Relaxed structures from a DFT study of these cases:
- tricarbonyl(trimethylenemethane)ruthenium adsorbed on a full inhibitor layer of butylphosphonic acid (bound by BuPO3H2 + OH* → PC4H10O3* + H2O; 5.6 per nm²) on Cu2O(100) with 5.6 bridging OH per nm² (a model of copper's native oxide)
- the reaction [C4H10O3P]* + Ru(tmm)(CO)3 → [C4H10O3P]Ru(tmm)(CO)2* + CO (Ru(tmm)(CO)3 = tricarbonyl(trimethylenemethane)ruthenium) at a full inhibitor layer of butylphosphonic acid (bound by BuPO3H2 + OH* → PC4H10O3* + H2O; 5.6 per nm²) on Cu2O(100) with 5.6 bridging OH per nm² (a model of copper's native oxide)
- tricarbonyl(trimethylenemethane)ruthenium adsorbed on a full inhibitor layer of butylphosphonic acid (bound by BuPO3H2 + OH* → PC4H10O3* + H2O; 5.6 per nm²), less one molecule per cell, on Cu2O(100) with 5.6 bridging OH per nm² (a model of copper's native oxide)
- the reaction Ru(tmm)(CO)3 → Ru(tmm)(CO)2* + CO (Ru(tmm)(CO)3 = tricarbonyl(trimethylenemethane)ruthenium) at a full inhibitor layer of butylphosphonic acid (bound by BuPO3H2 + OH* → PC4H10O3* + H2O; 5.6 per nm²), less one molecule per cell, on Cu2O(100) with 5.6 bridging OH per nm² (a model of copper's native oxide)
- the reaction [C4H10O3P]* + Ru(tmm)(CO)3 → [C4H10O3P]Ru(tmm)(CO)2* + CO (Ru(tmm)(CO)3 = tricarbonyl(trimethylenemethane)ruthenium) at a full inhibitor layer of butylphosphonic acid (bound by BuPO3H2 + OH* → PC4H10O3* + H2O; 5.6 per nm²), less one molecule per cell, on Cu2O(100) with 5.6 bridging OH per nm² (a model of copper's native oxide)
- the reaction O-H* + Ru(tmm)(CO)3 → O-Ru(CO)3(tmm·H)* (Ru(tmm)(CO)3 = tricarbonyl(trimethylenemethane)ruthenium) at a full inhibitor layer of butylphosphonic acid (bound by BuPO3H2 + OH* → PC4H10O3* + H2O; 5.6 per nm²), less one molecule per cell, on Cu2O(100) with 5.6 bridging OH per nm² (a model of copper's native oxide)

They can include metastable forms and reference structures, such as a clean host or a free molecule. Learned potentials proposed many of the starting structures, and made any amorphous part.

A slab (C35Cu64H85O57P7Ru), relaxed in r2SCAN+rVV10 with the first 56 atoms held:
249
Lattice="11.9648 0 0 0 11.9648 0 0 0 32.5" pbc="T T F"
H 2.984 0.804 6.008
H 8.967 0.816 6.012
H 5.975 3.802 6.002
H 11.955 3.81 6.005
H 2.991 6.791 6.003
H 8.97 6.787 6
H 5.982 9.79 6.003
H 11.963 9.783 6.015
O 5.976 2.989 6.521
O 11.957 2.994 6.521
O 2.989 5.976 6.522
O 8.971 5.975 6.521
O 5.98 8.975 6.521
O 11.962 8.967 6.53
O 2.984 11.954 6.526
O 8.966 11.963 6.525
Cu 1.565 0.014 7.71
Cu 4.402 0.014 7.711
Cu 7.549 0.019 7.712
Cu 10.384 0.017 7.71
Cu 1.411 3.013 7.706
Cu 4.558 3.011 7.706
Cu 7.394 3.013 7.707
Cu 10.54 3.014 7.707
Cu 1.57 6.001 7.707
Cu 4.406 5.999 7.708
Cu 7.552 5.999 7.706
Cu 10.388 6.001 7.708
Cu 1.416 8.988 7.714
Cu 4.563 8.997 7.707
Cu 7.397 8.995 7.708
Cu 10.542 8.988 7.713
O 5.975 0.001 8.656
O 2.984 2.989 8.651
O 8.967 2.991 8.653
O 5.98 5.982 8.652
O 11.962 5.983 8.652
O 2.992 8.972 8.655
O 8.968 8.971 8.656
O 11.957 11.963 8.655
Cu 2.983 1.487 9.713
Cu 5.978 1.505 9.71
Cu 8.969 1.488 9.714
Cu 11.959 1.503 9.708
Cu 2.985 4.491 9.708
Cu 5.98 4.481 9.716
Cu 8.97 4.493 9.71
Cu 11.96 4.482 9.714
Cu 2.989 7.469 9.715
Cu 5.978 7.486 9.708
Cu 8.969 7.469 9.718
Cu 11.961 7.485 9.71
Cu 2.986 10.476 9.71
Cu 5.977 10.463 9.717
Cu 8.969 10.476 9.71
Cu 11.958 10.46 9.715
O 0.003 2.99 10.775
O 6.021 2.989 10.788
O 2.997 5.978 10.781
O 8.942 5.975 10.779
O 0.035 8.973 10.807
O 5.942 8.972 10.799
O 2.981 11.962 10.792
O 8.924 11.959 10.794
Cu 10.476 2.921 11.845
Cu 1.519 3.019 11.813
Cu 1.505 6.054 11.843
Cu 7.493 2.926 11.888
Cu 4.552 3.006 11.881
Cu 4.459 5.949 11.881
Cu 7.495 5.959 11.899
Cu 10.413 6.032 11.87
Cu 7.438 8.92 11.875
Cu 10.498 8.938 11.882
Cu 4.466 8.952 11.904
Cu 1.486 11.891 11.862
Cu 4.436 11.941 11.91
Cu 7.478 11.915 11.936
Cu 10.398 11.874 11.9
Cu 1.489 8.976 11.96
O 11.949 6.182 12.839
O 9 2.832 12.919
O 3.022 3.051 12.873
O 5.971 5.946 12.906
O 8.962 8.848 12.89
O 11.94 11.793 12.889
O 3.009 8.925 13.023
O 5.942 11.923 12.962
Cu 2.822 1.424 13.708
Cu 0.077 4.546 13.706
Cu 8.98 4.535 13.693
Cu 2.764 4.679 13.736
Cu 0 1.446 13.783
Cu 6.002 1.607 13.788
Cu 5.802 7.56 13.777
Cu 8.938 10.474 13.797
Cu 9.06 1.239 13.912
Cu 6.174 4.402 13.898
Cu 8.951 7.284 13.927
Cu 0.079 7.704 13.903
Cu 5.845 10.336 13.878
Cu 2.996 7.346 14.002
Cu 2.917 10.524 13.966
Cu 0.107 10.359 14.07
O 0.193 3.011 14.739
O 2.752 0.101 15.053
O 6.185 2.962 15.11
O 9.052 5.797 15.15
O 5.749 8.913 15.105
O 2.876 5.894 15.221
O 9.017 11.772 15.196
O 0.214 8.95 15.343
H 11.571 3.11 15.503
O 11.548 5.95 15.647
O 8.209 8.706 15.703
O 8.601 2.596 15.816
O 11.499 11.747 15.793
O 5.318 5.592 15.852
P 10.184 5.643 16.215
O 2.633 9.142 16.156
P 7.166 2.635 16.273
H 9.467 3.514 16.34
P 3.888 5.436 16.317
P 6.803 8.74 16.256
P 10.106 11.562 16.309
H 1.58 2.273 16.425
H 3.986 3.133 16.443
H 0.486 6.697 16.417
H 9.196 9.54 16.374
P 3.105 0.549 16.507
H 6.021 6.66 16.496
P 1.207 8.784 16.53
O 4.298 1.473 16.56
O 3.498 3.966 16.687
O 10.189 4.173 16.738
H 5.707 1.179 16.783
O 6.737 1.237 16.821
H 3.101 10.339 16.843
O 9.846 10.132 16.897
O 1.066 7.316 17.011
O 6.459 7.437 17.029
H 6.99 10.965 16.994
H 0.817 0.846 17.062
C 1.716 1.459 17.148
H 7.233 4.797 17.248
H 10.043 7.724 17.29
O 3.391 11.218 17.324
C 6.544 10.062 17.42
H 10.12 1.667 17.481
H 5.464 10.237 17.463
C 6.969 3.802 17.614
C 9.792 6.706 17.602
H 3.679 7.394 17.592
C 9.789 0.658 17.729
H 8.707 6.686 17.742
C 3.595 6.331 17.838
H 0.869 10.776 17.793
H 8.706 0.695 17.864
H 5.906 3.826 17.866
H 1.057 3.938 18.025
C 0.738 9.712 17.988
H 2.554 6.161 18.109
H 11.641 9.542 18.16
C 1.916 2.046 18.544
H 2.932 2.433 18.646
H 8.854 3.387 18.593
H 11.87 2.814 18.705
H 5.56 6.075 18.719
H 11.602 6.348 18.731
C 0.932 3.181 18.809
C 7.792 3.423 18.848
H 8.175 9.666 18.788
C 7.087 9.794 18.825
H 11.55 0.221 18.914
C 10.521 6.357 18.9
C 10.461 0.189 19.022
C 4.513 5.972 19.006
H 2.639 9.387 18.973
H 7.511 2.42 19.177
H 10.245 5.347 19.22
H 6.671 8.856 19.209
C 1.573 9.262 19.191
H 10.201 11.11 19.224
H 1.8 1.264 19.306
H 4.358 4.925 19.293
H 1.414 8.193 19.363
H 7.122 11.875 19.363
H 7.843 5.417 19.649
H 10.43 8.37 19.642
C 6.741 10.935 19.777
H 5.65 11.051 19.815
H 4.276 7.924 19.857
H 10.267 2.101 19.986
C 7.58 4.408 19.989
C 10.194 7.361 20.003
O 5.089 2.184 20.056
C 10.058 1.051 20.213
C 1.135 3.81 20.178
H 6.517 4.445 20.235
C 4.236 6.883 20.199
H 9.113 7.357 20.191
H 2.14 4.235 20.261
H 1.392 11.103 20.275
H 8.974 0.984 20.355
H 0.421 4.613 20.37
H 3.209 6.721 20.549
C 1.239 10.033 20.46
H 0.173 9.915 20.688
H 1.028 3.069 20.975
H 9.45 4.043 21.036
H 6.233 6.945 21.042
H 0.065 7.095 21.126
H 8.383 10.561 21.139
C 4.783 2.309 21.152
C 8.375 4.057 21.237
C 7.3 10.71 21.174
C 10.949 7.087 21.296
H 11.855 0.741 21.377
C 5.213 6.701 21.352
C 10.772 0.661 21.497
H 3.144 9.73 21.45
H 8.102 3.066 21.609
C 2.077 9.582 21.648
H 6.862 9.819 21.635
H 5.221 5.669 21.713
H 10.689 6.108 21.705
H 7.103 11.561 21.832
H 10.551 11.593 21.781
H 2.417 0.52 21.857
H 1.93 8.519 21.852
H 8.195 4.775 22.04
H 10.727 7.836 22.058
H 4.951 7.344 22.195
H 10.477 1.306 22.328
H 4.608 11.561 22.503
H 1.825 10.134 22.555
C 2.427 1.108 22.766
H 1.503 1.614 23.018
Ru 4.246 2.39 22.986
C 3.322 4.067 22.954
O 2.723 5.042 22.967
C 4.573 0.206 23.398
C 5.88 3.045 23.738
C 3.313 0.73 23.823
H 5.336 0.008 24.141
O 6.839 3.404 24.248
C 3.375 1.652 24.915
H 2.47 2.167 25.212
H 4.109 1.489 25.694

A slab (C35Cu64H85O57P7Ru), relaxed in r2SCAN+rVV10 with the first 56 atoms held:
249
Lattice="11.9648 0 0 0 11.9648 0 0 0 32.5" pbc="T T F"
H 2.984 0.804 6.008
H 8.967 0.816 6.012
H 5.975 3.802 6.002
H 11.955 3.81 6.005
H 2.991 6.791 6.003
H 8.97 6.787 6
H 5.982 9.79 6.003
H 11.963 9.783 6.015
O 5.976 2.989 6.521
O 11.957 2.994 6.521
O 2.989 5.976 6.522
O 8.971 5.975 6.521
O 5.98 8.975 6.521
O 11.962 8.967 6.53
O 2.984 11.954 6.526
O 8.966 11.963 6.525
Cu 1.565 0.014 7.71
Cu 4.402 0.014 7.711
Cu 7.549 0.019 7.712
Cu 10.384 0.017 7.71
Cu 1.411 3.013 7.706
Cu 4.558 3.011 7.706
Cu 7.394 3.013 7.707
Cu 10.54 3.014 7.707
Cu 1.57 6.001 7.707
Cu 4.406 5.999 7.708
Cu 7.552 5.999 7.706
Cu 10.388 6.001 7.708
Cu 1.416 8.988 7.714
Cu 4.563 8.997 7.707
Cu 7.397 8.995 7.708
Cu 10.542 8.988 7.713
O 5.975 0.001 8.656
O 2.984 2.989 8.651
O 8.967 2.991 8.653
O 5.98 5.982 8.652
O 11.962 5.983 8.652
O 2.992 8.972 8.655
O 8.968 8.971 8.656
O 11.957 11.963 8.655
Cu 2.983 1.487 9.713
Cu 5.978 1.505 9.71
Cu 8.969 1.488 9.714
Cu 11.959 1.503 9.708
Cu 2.985 4.491 9.708
Cu 5.98 4.481 9.716
Cu 8.97 4.493 9.71
Cu 11.96 4.482 9.714
Cu 2.989 7.469 9.715
Cu 5.978 7.486 9.708
Cu 8.969 7.469 9.718
Cu 11.961 7.485 9.71
Cu 2.986 10.476 9.71
Cu 5.977 10.463 9.717
Cu 8.969 10.476 9.71
Cu 11.958 10.46 9.715
O 0.004 2.99 10.774
O 6.018 2.989 10.786
O 3.004 5.978 10.782
O 8.94 5.975 10.78
O 0.039 8.974 10.807
O 5.932 8.972 10.801
O 2.985 11.963 10.794
O 8.929 11.96 10.793
Cu 10.478 2.937 11.843
Cu 1.518 3.017 11.814
Cu 1.508 6.066 11.839
Cu 7.49 2.938 11.884
Cu 4.551 3.011 11.88
Cu 4.465 5.968 11.885
Cu 7.492 5.979 11.899
Cu 10.416 6.042 11.865
Cu 7.428 8.93 11.876
Cu 4.459 8.974 11.912
Cu 10.498 8.95 11.876
Cu 1.496 11.911 11.872
Cu 4.439 11.937 11.913
Cu 7.481 11.91 11.933
Cu 10.405 11.891 11.897
Cu 1.49 8.998 11.963
O 11.952 6.194 12.835
O 8.998 2.862 12.911
O 3.023 3.056 12.872
O 5.975 5.983 12.916
O 8.96 8.873 12.882
O 11.945 11.826 12.891
O 3.002 8.974 13.036
O 5.948 11.9 12.96
Cu 2.853 1.443 13.739
Cu 0.087 4.561 13.709
Cu 8.976 4.56 13.693
Cu 2.764 4.686 13.726
Cu 0.013 1.473 13.794
Cu 5.984 1.597 13.761
Cu 5.777 7.604 13.78
Cu 8.956 10.497 13.795
Cu 9.076 1.268 13.898
Cu 6.161 4.413 13.88
Cu 8.973 7.313 13.922
Cu 0.07 7.722 13.892
Cu 5.836 10.333 13.908
Cu 2.987 7.379 13.987
Cu 2.92 10.563 14.004
Cu 0.103 10.387 14.062
O 0.217 3.034 14.753
O 2.79 0.143 15.102
O 6.169 2.952 15.079
O 9.061 5.826 15.144
O 2.861 5.919 15.196
O 5.733 8.928 15.156
O 9.038 11.806 15.182
O 0.2 8.975 15.328
H 11.592 3.132 15.515
O 11.558 5.951 15.65
O 8.215 8.758 15.684
O 8.587 2.613 15.795
O 5.302 5.567 15.802
O 11.514 11.795 15.802
P 7.149 2.62 16.241
P 10.189 5.656 16.212
O 2.613 9.192 16.152
H 9.454 3.533 16.327
P 3.876 5.462 16.29
P 6.822 8.71 16.265
P 10.117 11.605 16.305
H 6.053 6.603 16.416
H 0.484 6.722 16.408
H 9.202 9.587 16.36
H 1.592 2.301 16.476
H 3.959 3.171 16.489
P 1.19 8.821 16.52
P 3.119 0.583 16.563
O 4.303 1.516 16.649
O 3.46 4.007 16.695
O 10.175 4.185 16.731
H 5.709 1.17 16.778
O 6.741 1.208 16.772
O 9.856 10.172 16.886
H 3.11 10.378 16.88
O 6.541 7.347 16.954
O 1.055 7.352 17.002
H 0.824 0.877 17.108
C 1.723 1.488 17.2
H 7.178 4.775 17.227
H 6.941 10.885 17.189
H 10.051 7.733 17.298
O 3.411 11.243 17.368
H 10.098 1.711 17.479
H 3.742 7.464 17.494
C 6.922 3.777 17.589
C 9.803 6.713 17.605
C 6.581 9.919 17.557
C 9.787 0.696 17.728
H 8.718 6.688 17.745
H 5.503 10.021 17.717
H 5.856 3.79 17.832
C 3.623 6.413 17.78
H 0.846 10.807 17.781
H 8.704 0.712 17.868
C 0.706 9.744 17.974
H 1.139 3.998 18.083
H 2.576 6.294 18.055
H 11.606 9.582 18.132
C 1.917 2.073 18.6
H 8.807 3.41 18.585
H 2.943 2.431 18.726
H 11.891 2.896 18.687
H 5.57 6.066 18.673
H 11.614 6.342 18.729
H 8.367 9.425 18.664
C 0.956 3.232 18.846
C 7.742 3.417 18.83
H 11.563 0.284 18.896
C 10.533 6.352 18.899
C 7.294 9.522 18.852
C 10.477 0.242 19.018
C 4.52 6.065 18.965
H 2.589 9.383 18.983
H 7.492 2.401 19.153
H 10.256 5.339 19.21
H 6.941 8.537 19.178
C 1.518 9.292 19.19
H 10.229 11.161 19.227
H 4.283 5.057 19.326
H 1.767 1.294 19.359
H 1.327 8.231 19.378
H 7.721 5.412 19.621
H 7.349 11.531 19.615
H 4.522 8.081 19.691
H 10.44 8.358 19.653
H 10.252 2.159 19.963
C 7.49 4.397 19.967
C 10.205 7.347 20.008
C 7.075 10.531 19.971
C 4.319 7.078 20.089
C 10.083 1.107 20.212
C 1.103 3.832 20.237
H 6.421 4.402 20.203
H 9.124 7.341 20.193
H 6.007 10.577 20.214
H 1.35 11.161 20.222
H 4.627 0.513 20.347
H 9.006 1.009 20.39
H 2.122 4.195 20.401
H 0.422 4.671 20.385
H 3.265 7.082 20.386
C 1.189 10.098 20.437
H 5.87 1.853 20.541
H 0.123 9.996 20.669
C 4.984 1.36 20.922
H 0.893 3.091 21.012
H 9.366 4.123 21.028
H 6.257 6.862 21.043
H 8.943 10.108 20.982
H 0.07 7.095 21.143
C 8.291 4.085 21.222
C 7.877 10.178 21.216
H 11.922 0.865 21.333
C 5.196 6.829 21.307
C 10.953 7.075 21.304
H 3.095 9.785 21.411
C 10.844 0.762 21.484
H 8.068 3.082 21.593
H 7.562 9.214 21.624
C 2.03 9.68 21.633
H 2.601 0.504 21.735
C 4.041 2.124 21.676
H 4.993 5.847 21.74
H 10.699 6.093 21.711
H 10.652 11.698 21.798
H 1.855 8.633 21.893
H 8.071 4.796 22.022
H 7.759 10.927 22.001
H 5.02 7.578 22.08
H 10.717 7.822 22.065
H 5.496 3.653 22.179
C 2.988 1.362 22.271
H 10.555 1.419 22.307
C 4.608 3.133 22.516
H 1.809 10.281 22.518
H 2.297 1.857 22.942
Ru 5.023 1.027 23.152
H 3.96 3.679 23.191
O 5.074 9.937 23.207
C 5.045 11.081 23.181
C 6.899 1.221 23.455
O 8.023 1.348 23.633
C 4.498 1.243 24.977
O 4.146 1.406 26.053
